Relaxed structures from a DFT study of a Si vacancy near the interface of HfO2 on Si(001)

They can include metastable forms and reference structures, such as a clean host or a free molecule. Learned potentials proposed many of the starting structures, and made any amorphous part.

A periodic cell (H4Hf39O90Si103), relaxed in HSE06:
236
Lattice="10.8885 0 0 0 10.8885 0 -0.3885 -0.5417 31.6355" pbc="T T T"
O 1.387 9.352 0.193
O 1.245 4.136 0.294
Si 7.672 8.376 0.411
Si 0.211 10.472 0.438
Si 5.398 10.703 0.465
Si 2.448 3.054 0.576
Si 0.027 5.165 0.684
Si 2.436 8.215 0.735
Si 7.495 3.166 0.783
Si 5.879 4.954 0.759
Si 1.284 1.3 1.726
Si 9.373 9.463 1.724
Si 6.588 1.318 1.88
Si 6.745 6.781 1.926
Si 3.978 9.489 1.925
Si 9.36 4.007 1.968
Si 4.029 4.081 1.962
Si 1.186 6.729 2.001
Si 8.07 -0.033 3.149
Si 2.607 0.004 3.224
Si 10.783 2.59 3.194
Si 10.679 8.135 3.237
Si 5.279 2.637 3.324
Si 2.643 5.428 3.305
Si 8.108 5.46 3.328
Si 5.339 8.11 3.269
Si 9.416 1.284 4.586
Si 1.259 3.999 4.573
Si 6.699 4.042 4.612
Si 1.216 9.501 4.562
Si 6.728 9.499 4.567
Si 3.941 1.296 4.678
Si 3.973 6.786 4.664
Si 9.444 6.784 4.696
Si 5.361 -0.064 5.971
Si 10.766 -0.054 5.967
Si 2.595 2.681 5.998
Si 8.086 2.678 5.96
Si -0.058 5.383 5.972
Si 5.333 5.39 5.987
Si 2.585 8.152 5.969
Si 8.05 8.151 5.981
Si 1.24 1.309 7.332
Si 6.711 1.322 7.332
Si 9.475 4.026 7.334
Si 6.702 6.766 7.317
Si 3.98 9.477 7.334
Si 3.971 4.037 7.365
Si 1.277 6.75 7.36
Si 9.414 9.486 7.351
Si 8.093 5.41 8.639
Si 2.63 -0.024 8.677
Si 8.064 -0.036 8.709
Si -0.045 2.682 8.731
Si 5.345 2.671 8.711
Si -0.105 8.118 8.697
Si 5.322 8.082 8.689
Si 2.629 5.392 8.754
Si 9.455 1.332 10.05
Si 6.755 4.061 10.004
Si 9.44 6.728 10.047
Si 1.289 9.486 10.025
Si 6.655 9.473 10.023
Si 3.971 1.307 10.088
Si 4.007 6.729 10.121
Si 1.351 3.988 10.171
Si 8.029 8.112 11.336
Si 5.329 -0.056 11.42
Si -0.02 0.001 11.382
Si 8.051 2.672 11.365
Si -0.095 5.358 11.424
Si 2.628 8.142 11.413
Si 5.418 5.347 11.453
Si 2.816 2.695 11.629
Si 9.395 9.528 12.575
Si 6.443 1.577 12.671
Si 1.326 6.704 12.728
Si 9.381 4.032 12.782
Si 6.693 6.786 12.771
Si 3.914 9.516 12.841
Si 1.296 1.342 12.871
Si 4.435 3.949 13.111
Si 7.968 0.143 13.721
Si 10.67 8.06 13.892
Si 7.947 5.341 14.141
Si 2.79 5.371 14.123
Si 5.23 8.072 14.134
Si -0.098 2.734 14.182
Si 2.509 -0.082 14.321
Si 6.707 9.624 15.037
Si 6.17 4.076 15.148
Si 9.202 1.375 15.291
Si 9.435 6.72 15.354
Si 0.989 9.365 15.373
Si 1.349 4.12 15.504
Si 3.88 6.798 15.692
Si 8.103 8.346 16.332
Si 3.377 0.773 16.411
Si 7.382 2.414 16.393
Si 10.267 10.601 16.553
Si 5.568 -0.06 16.66
Si 0.298 5.861 16.685
Si 1.886 7.65 16.665
Si 2.856 3.04 17.004
Si 5.147 5.219 17.017
O 6.542 1.185 17.142
O 7.021 7.581 17.231
O 9.089 9.505 17.192
H 7.867 3.276 17.518
O 4.078 4.029 17.587
O 2.667 0.104 17.793
O 5.261 9.783 17.933
O 10.654 0.257 18.08
H 2.009 8.106 18.075
O -0.102 5.404 18.193
O 2.258 2.705 18.51
O 5.782 5.714 18.474
Hf 5.954 7.885 18.872
Hf 9.082 10.222 19.272
Hf 1.083 1.308 19.429
O 7.607 8.924 19.398
Hf 3.741 10.077 19.368
O 3.89 7.944 19.495
O 10.601 2.752 19.767
O 7.972 0.887 19.856
Hf 10.081 4.795 19.918
O 8.527 6.105 19.921
O 4.218 1.153 19.95
O 5.871 3.043 20.095
Hf 3.812 3.276 20.145
O 1.986 10.374 20.331
Hf 6.775 4.941 20.423
O 9.937 8.742 20.368
O 2.403 4.706 20.529
O 8.461 3.71 20.567
O 10.415 0.338 20.677
O 6.386 7.109 20.696
O 5.303 9.9 20.67
Hf 6.139 1.006 20.782
O 4.749 5.146 21.03
O 2.026 2.082 21.096
Hf 3.292 6.728 21.103
Hf 8.195 7.817 21.172
Hf 9.206 1.981 21.322
Hf 0.553 9.536 21.528
O 0.224 5.287 21.554
O 1.431 7.7 21.587
O 7.549 9.878 21.888
O 7.319 1.92 22.217
O 3.935 3 22.229
Hf 1.613 3.905 22.287
O 4.216 7.944 22.287
O -0.25 2.823 22.537
O 6.858 4.969 22.48
O 9.082 6.449 22.481
O 5.124 0.584 22.654
Hf 3.079 1.039 22.714
Hf 5.63 9.225 22.758
O 3.015 5.564 22.939
O 1.223 -0.077 23.009
Hf 0.105 6.769 23.036
O 10.202 8.798 23.051
Hf 4.952 4.603 23.197
O 7.31 7.98 23.245
O 9.301 0.687 23.343
O 2.049 2.34 23.738
Hf 8.528 9.767 23.749
Hf 7.783 6.021 24.041
Hf 0.188 1.493 24.052
Hf 6.675 1.555 24.104
O 0.844 5.065 24.065
O 3.278 -0.272 24.422
O 5.878 3.298 24.391
O 1.605 7.756 24.362
O 6.595 10.409 24.406
O 5.687 6.037 24.512
O 4.943 8.609 24.782
O 9.914 6.643 24.88
Hf 2.592 6.036 24.972
O 3.621 4.297 25.083
O 8.514 4.43 25.233
Hf 1.674 9.558 25.317
O 0.2 2.849 25.522
O 5.05 1.371 25.608
O 0.703 0.38 25.711
O 7.926 1.537 25.73
O 8.784 9.609 25.73
Hf 10.49 4.806 25.792
O 7.626 7.057 25.852
Hf 4.75 10.298 25.894
Hf 5.655 7.287 26.128
Hf 4.354 3.053 26.398
O 3.635 6.856 26.519
O 1.386 5.68 26.562
Hf 9.39 7.773 26.595
O 0.317 8.726 26.741
O 3.042 9.516 26.797
Hf 7.791 3.289 26.876
O 5.939 4.192 26.91
O 6.202 9.217 27.056
Hf 7.992 -0.144 27.34
Hf 0.478 1.82 27.348
O 2.497 2.707 27.341
O 9.776 3.391 27.359
O 9.873 5.993 27.537
O 9.822 0.496 27.848
O 4.491 0.308 27.974
O 7.1 1.688 28.028
O 6.109 6.74 28.143
Hf 2.325 6.651 28.153
O 8.892 8.912 28.235
O 1.433 0.218 28.517
O 3.671 5.266 28.696
Hf -0.072 9.733 28.709
O 4.732 2.944 28.77
O 7.822 4.313 28.756
Hf 5.847 4.884 28.91
Hf 3.13 9.933 28.853
Hf 10.084 4.615 29.047
O 1.642 8.464 28.992
O 0.525 2.954 29.077
O 6.935 -0.447 29.201
Hf 2.497 3.596 29.182
O 1.198 5.342 29.196
Hf 6.361 8.478 29.226
Hf 5.635 1.165 29.299
O 4.372 8.444 29.258
O 7.504 7.36 30.512
O 10.271 10.237 30.549
O 4.457 -0.042 30.677
O 2.786 2.403 30.755
O 5.399 4.828 30.828
H 7.303 2.285 30.933
O 9.81 5.078 30.945
H 2.694 7.006 31.204
O 6.114 9.008 31.59

A periodic cell (H4Hf39O90Si103), relaxed in HSE06:
236
Lattice="10.8885 0 0 0 10.8885 0 -0.3885 -0.5417 31.6355" pbc="T T T"
O 6.593 9.62 0.057
O 1.419 9.337 0.184
O 1.253 4.131 0.325
Si 7.694 8.388 0.42
Si 0.23 10.442 0.421
Si 2.45 3.037 0.574
Si 5.53 10.793 0.573
Si 0.034 5.167 0.681
Si 2.485 8.222 0.735
Si 7.541 3.145 0.833
Si 5.908 4.92 0.752
Si 1.287 1.281 1.718
Si 9.412 9.436 1.74
Si 6.754 6.767 1.913
Si 4.022 9.515 1.919
Si 6.679 1.338 2.031
Si 4.051 4.048 1.956
Si 9.383 4.016 2
Si 1.22 6.726 1.998
Si 2.613 -0.01 3.222
Si 10.797 2.567 3.202
Si 8.133 10.805 3.22
Si 2.662 5.397 3.301
Si 8.105 5.457 3.344
Si 5.347 8.093 3.263
Si 10.705 8.113 3.254
Si 5.287 2.652 3.382
Si 9.452 1.264 4.625
Si 1.276 3.966 4.578
Si 6.748 9.435 4.598
Si 1.225 9.491 4.578
Si 3.943 1.27 4.685
Si 6.695 4.065 4.662
Si 3.986 6.763 4.666
Si 9.448 6.768 4.709
Si 10.775 -0.082 6.012
Si 2.605 2.644 6.016
Si 8.065 2.641 5.958
Si -0.069 5.343 5.96
Si 2.591 8.124 5.961
Si 8.046 8.081 6.046
Si 5.367 10.784 5.958
Si 5.334 5.41 6.056
Si 6.696 1.276 7.334
Si 9.437 3.991 7.31
Si 1.263 6.721 7.326
Si 4.004 9.433 7.322
Si 1.262 1.274 7.365
Si 3.978 4.001 7.382
Si 9.385 9.46 7.384
Si 6.706 6.731 7.468
Si 2.659 -0.102 8.671
Si 5.335 2.599 8.733
Si -0.095 2.661 8.682
Si 2.616 5.377 8.714
Si 10.749 8.054 8.674
Si 8.02 -0.059 8.754
Si 8.062 5.24 8.753
Si 5.332 8.154 8.797
Si 9.459 1.293 10.027
Si 9.376 6.693 10.035
Si 1.308 9.387 9.963
Si 3.94 1.27 10.101
Si 1.224 4.031 10.066
Si 4.026 6.67 10.082
Si 6.76 3.791 10.184
Si 6.604 9.61 10.238
Si -0.024 -0.098 11.253
Si 7.961 8.04 11.346
Si 2.58 2.655 11.409
Si 5.383 5.244 11.416
Si 10.725 5.357 11.425
Si 2.604 8.029 11.36
Si 8.124 2.34 11.653
Si 5.187 0.136 11.768
Si 9.428 9.436 12.467
Si 1.187 1.289 12.74
Si 1.3 6.665 12.735
Si 4.105 3.824 12.783
Si 9.381 3.992 12.816
Si 6.63 6.686 12.78
Si 3.804 9.422 12.798
Si 8.053 0.239 13.323
Si 5.32 1.91 13.719
Si -0.164 8.126 13.909
Si 2.413 -0.111 14.15
Si -0.071 2.722 14.148
Si 2.755 5.298 14.095
Si 5.23 8.075 14.077
Si 8.035 5.402 14.169
Si 6.688 9.748 14.836
Si 9.135 1.355 15.042
Si 9.443 6.846 15.344
Si 3.803 1.227 15.438
Si 0.996 9.451 15.415
Si 1.306 4.115 15.509
Si 6.973 2.153 15.592
Si 3.912 6.757 15.585
Si 7.044 4.415 16.071
Si 8.027 8.468 16.27
Si 10.166 -0.19 16.455
Si 5.413 -0.055 16.549
Si 1.945 7.655 16.591
Si 0.294 5.917 16.657
Si 2.928 3.004 16.825
O 6.447 1.222 16.884
H 8.099 4.526 17.133
Si 5.128 5.319 17.102
O 9.043 9.59 17.11
O 6.852 7.853 17.166
O 4.075 4.05 17.464
O 10.493 0.513 17.909
O 4.985 9.945 17.874
H 2.182 8.031 18.002
O 2.385 2.36 18.231
O -0.055 5.481 18.171
O 5.644 5.909 18.544
Hf 5.936 8.078 18.976
Hf 9.171 10.285 19.224
Hf 0.952 1.454 19.363
O 7.695 9.001 19.354
O 1.622 10.362 19.444
O 3.859 7.968 19.54
Hf 3.63 10.063 19.633
O 10.526 2.894 19.702
O 8.01 0.928 19.808
O 8.523 6.204 19.811
O 4.286 1.117 19.9
Hf 10.059 4.911 19.898
O 5.916 3.078 20.014
Hf 3.889 3.217 20.163
O 10.07 8.809 20.235
O 2.437 4.616 20.437
Hf 6.777 5.026 20.429
O 5.449 9.789 20.546
O 8.451 3.823 20.576
O 10.438 0.437 20.686
Hf 6.19 0.952 20.73
O 6.473 7.21 20.724
O 2.025 2.026 20.986
O 4.763 5.115 21.029
Hf 3.288 6.668 21.089
Hf 8.347 7.904 21.131
Hf 9.162 2.062 21.291
Hf 0.795 9.618 21.4
O 0.284 5.31 21.489
O 1.457 7.688 21.53
O 2.878 10.131 21.547
O 7.575 9.911 21.853
O 7.287 1.967 22.133
O 3.972 2.925 22.192
Hf 1.604 3.845 22.224
O 4.348 7.729 22.285
O 9.081 6.391 22.384
O 10.604 2.845 22.496
O 6.85 4.988 22.461
O 5.197 0.511 22.593
Hf 3.148 0.905 22.681
Hf 5.662 9.134 22.695
O 10.122 8.768 22.786
O 2.98 5.473 22.893
Hf 0.102 6.793 22.956
O 1.018 -0.231 23.209
Hf 4.964 4.563 23.188
O 7.371 7.999 23.236
O 9.168 0.788 23.376
O 1.973 2.282 23.609
Hf 8.567 9.776 23.689
Hf 0.151 1.505 24.033
Hf 6.753 1.527 24.048
O 0.804 5.066 24.014
Hf 7.781 6.043 23.995
O 5.944 3.27 24.329
O 1.578 7.74 24.305
O 3.266 -0.224 24.427
O 6.606 10.394 24.389
O 5.678 6.017 24.488
O 4.94 8.598 24.714
O 9.873 6.672 24.805
Hf 2.56 5.998 24.905
O 3.62 4.255 25.058
O 8.488 4.437 25.188
Hf 1.606 9.606 25.179
O 0.188 2.87 25.499
O 5.089 1.377 25.577
O 0.687 0.426 25.737
O 7.933 1.533 25.743
Hf 10.45 4.81 25.731
O 8.788 9.618 25.676
O 7.594 7.041 25.845
Hf 4.78 10.297 25.816
Hf 5.619 7.273 26.091
Hf 4.319 3.012 26.402
O 1.356 5.633 26.497
O 3.599 6.817 26.472
Hf 9.369 7.781 26.539
O 0.291 8.748 26.665
O 3.035 9.472 26.676
Hf 7.747 3.306 26.84
O 5.886 4.196 26.883
O 6.162 9.204 27.02
Hf 7.974 -0.106 27.287
Hf 0.435 1.834 27.319
O 2.45 2.698 27.33
O 9.735 3.395 27.329
O 9.865 6 27.49
O 9.793 0.49 27.847
O 4.45 0.324 27.931
O 7.099 1.727 28.023
Hf 2.242 6.592 28.075
O 6.007 6.761 28.139
O 8.869 8.901 28.192
O 1.397 0.2 28.498
Hf 3.054 9.886 28.627
O 4.682 2.949 28.733
O 7.783 4.357 28.715
O 3.613 5.269 28.704
Hf -0.119 9.716 28.668
Hf 5.791 4.886 28.881
O 1.61 8.407 28.897
Hf 10.028 4.611 29.013
O 6.931 -0.432 29.129
O 0.472 2.946 29.073
Hf 2.447 3.58 29.172
O 1.14 5.319 29.163
Hf 6.36 8.506 29.191
Hf 5.605 1.161 29.27
O 4.409 8.644 29.38
O 7.479 7.388 30.511
O 10.267 10.179 30.535
O 2.75 2.391 30.741
O 5.414 4.768 30.817
O 4.724 0.214 30.873
O 9.806 5.047 30.939
H 7.38 2.215 31.012
H 2.734 6.992 31.214

A periodic cell (H4Hf39O90Si103, charge -1, net moment 1 μB), relaxed in HSE06:
236
Lattice="10.8885 0 0 0 10.8885 0 -0.3885 -0.5417 31.6355" pbc="T T T"
O 6.549 9.616 0.029
O 1.386 9.371 0.177
O 1.22 4.153 0.317
Si 7.672 8.409 0.415
Si 0.198 10.479 0.408
Si 5.458 10.777 0.514
Si 2.425 3.07 0.571
Si 5.872 4.969 0.743
Si 0.007 5.196 0.667
Si 2.445 8.248 0.72
Si 7.494 3.19 0.797
Si 1.256 1.316 1.704
Si 9.374 9.482 1.723
Si 6.607 1.366 1.944
Si 4.016 4.097 1.943
Si 6.725 6.805 1.91
Si 3.979 9.537 1.905
Si 9.344 4.047 1.97
Si 1.18 6.761 1.977
Si 2.583 0.027 3.204
Si 8.075 -0.015 3.161
Si 10.761 2.611 3.176
Si 5.315 8.136 3.248
Si 10.67 8.155 3.227
Si 5.252 2.678 3.338
Si 2.626 5.445 3.277
Si 8.077 5.489 3.324
Si 1.235 4.022 4.547
Si 1.192 9.529 4.547
Si 9.399 1.313 4.583
Si 6.663 4.084 4.616
Si 3.946 6.808 4.636
Si 6.703 9.522 4.551
Si 3.901 1.325 4.664
Si 9.415 6.815 4.682
Si 5.32 -0.043 5.943
Si 8.041 2.697 5.939
Si 10.798 5.402 5.941
Si 2.55 8.162 5.936
Si 10.732 -0.034 5.955
Si 2.55 2.703 5.987
Si 5.298 5.433 5.986
Si 8.019 8.182 5.97
Si 1.18 1.335 7.318
Si 6.671 1.332 7.309
Si 3.928 4.064 7.34
Si 9.419 4.059 7.29
Si 1.232 6.775 7.329
Si 6.664 6.819 7.315
Si 3.936 9.489 7.291
Si 9.381 9.509 7.346
Si 2.55 -0.05 8.619
Si 8.068 5.456 8.608
Si 8.016 -0.023 8.705
Si 5.302 2.686 8.671
Si 10.74 2.704 8.695
Si 2.578 5.424 8.717
Si 5.28 8.144 8.683
Si 10.737 8.127 8.688
Si 6.717 4.106 9.936
Si 3.886 1.29 9.973
Si 1.222 9.492 10.028
Si 9.375 1.352 10.056
Si 1.221 4.044 10.084
Si 3.955 6.774 10.072
Si 9.388 6.766 10.06
Si 6.624 9.508 10.059
Si -0.118 -0.003 11.384
Si 5.227 0.002 11.392
Si 2.62 2.65 11.408
Si 7.989 2.754 11.355
Si 5.349 5.361 11.362
Si 10.737 5.396 11.447
Si 2.586 8.148 11.407
Si 7.961 8.096 11.396
Si 6.266 1.744 12.608
Si 9.284 9.576 12.631
Si 4.313 3.708 12.691
Si 1.248 1.32 12.818
Si 9.345 4.048 12.819
Si 1.326 6.693 12.753
Si 6.639 6.698 12.81
Si 3.894 9.516 12.817
Si 7.773 0.245 13.791
Si 10.696 8.144 13.961
Si 2.87 5.184 14.075
Si 5.228 8.066 14.124
Si -0.112 2.713 14.166
Si 2.641 0.051 14.263
Si 7.909 5.28 14.25
Si 6.654 9.619 15.131
Si 9.2 1.337 15.282
Si 9.44 6.728 15.372
Si 1.151 9.443 15.398
Si 1.375 4.047 15.505
Si 4.142 1.449 15.551
Si 6.392 3.878 15.565
Si 3.956 6.661 15.607
Si 8.118 8.353 16.378
Si 10.316 10.595 16.512
Si 0.342 5.846 16.645
Si 1.992 7.589 16.569
Si 5.54 -0.011 16.761
Si 7.623 2.276 16.77
Si 2.973 2.946 16.92
Si 5.161 5.174 17.126
O 9.184 9.475 17.17
O 6.972 7.708 17.293
O 6.701 1.02 17.376
O 4.017 4.045 17.694
H 8.303 2.875 17.948
O 10.575 0.43 17.98
H 2.225 7.959 17.984
O 5.001 9.881 17.985
O -0.015 5.4 18.164
O 2.39 2.335 18.338
O 5.775 5.776 18.533
Hf 5.972 8.008 19
Hf 9.21 10.235 19.264
Hf 0.98 1.386 19.424
O 7.707 8.985 19.404
O 1.66 10.292 19.519
O 3.898 7.894 19.57
Hf 3.667 9.998 19.69
O 10.562 2.834 19.761
O 8.585 6.163 19.842
O 8.073 0.887 19.89
Hf 10.109 4.858 19.906
O 4.298 1.065 19.959
O 5.939 3.014 20.034
Hf 3.898 3.181 20.127
O 10.098 8.76 20.271
Hf 6.812 4.973 20.42
O 2.452 4.571 20.477
O 8.489 3.784 20.6
O 5.467 9.743 20.629
O 6.514 7.141 20.733
O 10.474 0.38 20.753
Hf 6.224 0.923 20.759
O 2.05 1.971 21.049
O 4.79 5.073 21.019
Hf 3.319 6.617 21.113
Hf 8.378 7.853 21.154
Hf 9.196 2.024 21.336
Hf 0.83 9.575 21.447
O 0.307 5.265 21.516
O 1.487 7.641 21.56
O 2.912 10.083 21.621
O 7.597 9.884 21.893
O 7.31 1.951 22.165
O 3.994 2.907 22.203
Hf 1.643 3.801 22.256
O 4.395 7.67 22.31
O 9.106 6.347 22.417
O -0.244 2.812 22.543
O 6.87 4.95 22.474
O 5.237 0.504 22.634
Hf 3.195 0.894 22.691
Hf 5.683 9.105 22.725
O 10.138 8.719 22.811
O 3.014 5.44 22.916
Hf 0.128 6.752 22.974
Hf 4.989 4.526 23.186
O 1.021 -0.287 23.27
O 7.39 7.96 23.251
O 9.195 0.762 23.404
O 2.014 2.24 23.655
Hf 8.594 9.748 23.701
O 0.84 5.038 24.04
Hf 7.801 6.006 24.005
Hf 0.187 1.469 24.065
Hf 6.769 1.495 24.067
O 1.606 7.717 24.328
O 5.958 3.242 24.362
O 6.636 10.362 24.422
O 3.293 -0.25 24.454
O 5.7 5.984 24.506
O 4.954 8.574 24.74
O 9.908 6.644 24.828
Hf 2.592 5.981 24.921
O 3.639 4.232 25.073
O 8.519 4.41 25.205
Hf 1.639 9.585 25.203
O 0.217 2.847 25.524
O 5.113 1.346 25.591
Hf 10.484 4.79 25.748
O 8.825 9.599 25.694
O 0.726 0.404 25.78
O 7.959 1.509 25.763
Hf 4.792 10.274 25.843
O 7.624 7.02 25.851
Hf 5.649 7.246 26.093
Hf 4.351 2.993 26.397
O 1.386 5.627 26.519
O 3.63 6.806 26.483
Hf 9.394 7.763 26.55
O 0.32 8.72 26.696
O 3.055 9.466 26.726
Hf 7.776 3.284 26.848
O 5.913 4.172 26.895
O 6.201 9.186 27.037
Hf 7.997 -0.13 27.296
Hf 0.464 1.817 27.341
O 2.485 2.683 27.342
O 9.758 3.377 27.346
O 9.888 5.983 27.502
O 4.482 0.311 27.931
O 9.815 0.477 27.853
O 7.116 1.706 28.033
Hf 2.279 6.608 28.086
O 6.057 6.736 28.133
O 8.891 8.885 28.204
O 1.422 0.196 28.532
O 7.806 4.336 28.728
O 3.642 5.267 28.695
Hf -0.09 9.706 28.674
Hf 3.093 9.892 28.691
O 4.71 2.939 28.761
Hf 5.821 4.875 28.883
O 1.635 8.416 28.936
Hf 10.06 4.608 29.016
O 0.504 2.951 29.084
O 6.945 -0.446 29.153
Hf 2.478 3.589 29.167
O 1.172 5.328 29.175
Hf 6.376 8.488 29.18
Hf 5.625 1.151 29.27
O 4.416 8.561 29.34
O 7.491 7.394 30.518
O 10.242 10.21 30.523
O 4.601 0.121 30.777
O 2.756 2.42 30.756
O 5.396 4.825 30.812
O 9.792 5.085 30.924
H 7.327 2.283 30.966
H 2.705 7.026 31.201

A periodic cell (H4Hf39O90Si103, charge -1, net moment 1 μB), relaxed in HSE06:
236
Lattice="10.8885 0 0 0 10.8885 0 -0.3885 -0.5417 31.6355" pbc="T T T"
O 6.604 9.652 0.078
O 1.447 9.403 0.177
O 1.271 4.183 0.323
Si 7.709 8.428 0.427
Si 0.236 10.485 0.416
Si 2.458 3.078 0.591
Si 5.543 10.826 0.58
Si 0.044 5.212 0.674
Si 2.502 8.278 0.73
Si 7.557 3.203 0.822
Si 5.919 4.97 0.753
Si 1.288 1.329 1.723
Si 9.424 9.485 1.744
Si 6.766 6.816 1.919
Si 4.034 9.566 1.924
Si 6.692 1.394 2.009
Si 4.066 4.102 1.961
Si 9.396 4.067 1.997
Si 1.23 6.783 1.98
Si 2.628 0.044 3.224
Si 8.148 -0.006 3.204
Si 10.808 2.629 3.205
Si 10.726 8.167 3.25
Si 2.673 5.465 3.29
Si 8.125 5.511 3.341
Si 5.363 8.154 3.264
Si 5.311 2.697 3.373
Si 9.465 1.327 4.624
Si 1.285 4.042 4.571
Si 6.726 4.104 4.647
Si 1.246 9.543 4.575
Si 6.754 9.531 4.577
Si 3.952 1.34 4.683
Si 3.995 6.828 4.659
Si 9.466 6.828 4.704
Si 5.372 -0.026 5.966
Si 10.8 -0.016 5.993
Si 2.609 2.722 6.005
Si 8.108 2.716 5.979
Si -0.045 5.416 5.973
Si 5.347 5.444 6.004
Si 2.606 8.186 5.974
Si 8.068 8.188 5.995
Si 6.715 1.358 7.33
Si 6.716 6.813 7.336
Si 3.994 9.519 7.335
Si 1.26 1.353 7.351
Si 3.981 4.078 7.366
Si 9.493 4.065 7.351
Si 1.285 6.786 7.357
Si 9.428 9.526 7.36
Si 2.634 0.005 8.685
Si 8.062 0.002 8.708
Si 5.348 2.704 8.709
Si 2.635 5.429 8.749
Si 8.095 5.441 8.652
Si -0.104 8.146 8.697
Si 5.329 8.134 8.696
Si -0.03 2.722 8.753
Si 9.442 1.368 10.045
Si 6.726 4.11 10.012
Si 1.276 9.518 10.026
Si 6.67 9.512 10.04
Si 3.963 1.353 10.085
Si 4.001 6.778 10.103
Si 9.436 6.764 10.052
Si 1.364 4.042 10.189
Si 5.268 -0.053 11.41
Si -0.055 0.024 11.375
Si 8.068 2.755 11.358
Si -0.101 5.403 11.438
Si 5.384 5.404 11.449
Si 8.021 8.125 11.359
Si 2.607 8.157 11.404
Si 2.802 2.713 11.641
Si 6.598 1.442 12.595
Si 9.417 9.507 12.596
Si 1.264 1.351 12.841
Si 9.378 4.087 12.802
Si 1.307 6.745 12.754
Si 6.686 6.796 12.79
Si 3.883 9.512 12.832
Si 4.364 4.031 13.102
Si 7.981 0.051 13.785
Si 10.688 8.097 13.967
Si 2.725 5.392 14.147
Si 5.219 8.084 14.136
Si -0.12 2.747 14.164
Si 7.914 5.338 14.183
Si 2.545 -0.013 14.261
Si 6.085 3.953 15.072
Si 6.647 9.622 15.13
Si 9.165 1.393 15.263
Si 9.411 6.73 15.39
Si 1.044 9.451 15.405
Si 3.99 1.363 15.47
Si 1.325 4.085 15.523
Si 3.866 6.795 15.673
Si 7.319 2.361 16.396
Si 8.082 8.357 16.378
Si 10.238 -0.237 16.52
Si 5.437 -0.001 16.691
Si 0.306 5.866 16.683
Si 1.897 7.668 16.654
Si 2.907 2.892 16.871
Si 5.059 5.166 17.007
O 6.536 1.151 17.221
O 9.123 9.508 17.171
O 6.959 7.669 17.29
H 7.794 3.32 17.442
O 3.984 3.997 17.585
O 10.532 0.433 17.999
O 4.989 9.892 17.962
H 2.063 8.068 18.069
O -0.053 5.415 18.196
O 2.35 2.342 18.332
O 5.769 5.675 18.406
Hf 5.93 8.008 18.955
Hf 9.169 10.223 19.268
Hf 0.945 1.381 19.415
O 7.659 8.976 19.39
O 3.864 7.874 19.535
O 1.618 10.286 19.52
Hf 3.628 9.985 19.67
O 8.021 0.881 19.845
O 10.525 2.826 19.751
O 8.544 6.146 19.83
O 4.246 1.049 19.946
Hf 10.07 4.848 19.917
O 5.888 2.983 20.021
Hf 3.847 3.164 20.106
O 10.044 8.741 20.286
Hf 6.759 4.946 20.35
O 2.405 4.558 20.461
O 8.437 3.762 20.558
O 5.424 9.73 20.609
O 10.427 0.369 20.748
Hf 6.18 0.916 20.736
O 6.457 7.103 20.658
O 2.008 1.96 21.042
O 4.746 5.057 20.964
Hf 3.285 6.606 21.089
Hf 8.311 7.821 21.125
Hf 9.157 2.014 21.31
Hf 0.795 9.565 21.439
O 0.273 5.256 21.521
O 1.455 7.632 21.547
O 2.885 10.066 21.607
O 7.553 9.879 21.88
O 7.28 1.934 22.138
O 3.95 2.901 22.182
Hf 1.609 3.792 22.248
O 4.371 7.654 22.28
O 6.831 4.964 22.422
O 9.076 6.349 22.405
O 10.598 2.8 22.529
O 5.201 0.5 22.616
Hf 3.155 0.886 22.675
Hf 5.633 9.108 22.71
O 10.127 8.722 22.837
O 2.991 5.426 22.899
Hf 0.099 6.748 22.969
Hf 4.969 4.513 23.153
O 7.338 7.943 23.213
O 1.002 -0.285 23.25
O 9.149 0.746 23.404
O 1.974 2.231 23.643
Hf 8.557 9.727 23.683
Hf 6.751 1.486 24.045
O 0.813 5.025 24.03
Hf 7.759 5.99 23.981
Hf 0.146 1.46 24.052
O 5.96 3.238 24.307
O 1.587 7.698 24.318
O 3.265 -0.256 24.439
O 6.587 10.352 24.415
O 5.662 5.968 24.487
O 4.916 8.557 24.724
O 9.876 6.63 24.818
Hf 2.57 5.953 24.906
O 3.614 4.203 25.068
O 8.485 4.401 25.188
Hf 1.604 9.573 25.175
O 0.179 2.833 25.514
O 5.087 1.354 25.582
Hf 10.448 4.778 25.736
O 8.778 9.586 25.68
O 0.693 0.393 25.765
O 7.927 1.501 25.754
O 7.587 7.009 25.83
Hf 4.776 10.27 25.815
Hf 5.613 7.234 26.081
Hf 4.304 2.975 26.415
O 1.354 5.597 26.501
O 3.599 6.774 26.48
Hf 9.36 7.752 26.533
O 0.283 8.713 26.672
O 3.033 9.431 26.684
Hf 7.738 3.279 26.836
O 5.875 4.164 26.881
O 6.159 9.173 27.023
Hf 7.968 -0.13 27.278
Hf 0.427 1.805 27.331
O 2.438 2.67 27.35
O 9.723 3.366 27.337
O 9.858 5.972 27.493
O 9.785 0.459 27.849
O 4.436 0.308 27.926
O 7.096 1.709 28.028
Hf 2.229 6.567 28.068
O 6.004 6.737 28.138
O 8.861 8.869 28.194
O 1.391 0.172 28.512
Hf 3.046 9.858 28.625
O 4.676 2.933 28.748
O 7.774 4.339 28.716
O 3.6 5.25 28.712
Hf -0.129 9.687 28.669
Hf 5.781 4.865 28.877
O 1.605 8.379 28.904
Hf 10.013 4.591 29.014
O 6.926 -0.45 29.123
O 0.458 2.925 29.088
Hf 2.43 3.567 29.181
O 1.128 5.299 29.165
Hf 6.363 8.489 29.176
Hf 5.597 1.142 29.26
O 4.418 8.643 29.394
O 7.491 7.416 30.523
O 10.254 10.188 30.531
O 2.752 2.401 30.76
O 5.419 4.809 30.816
O 4.727 0.232 30.876
O 9.802 5.069 30.933
H 7.4 2.282 31.002
H 2.758 7.051 31.211
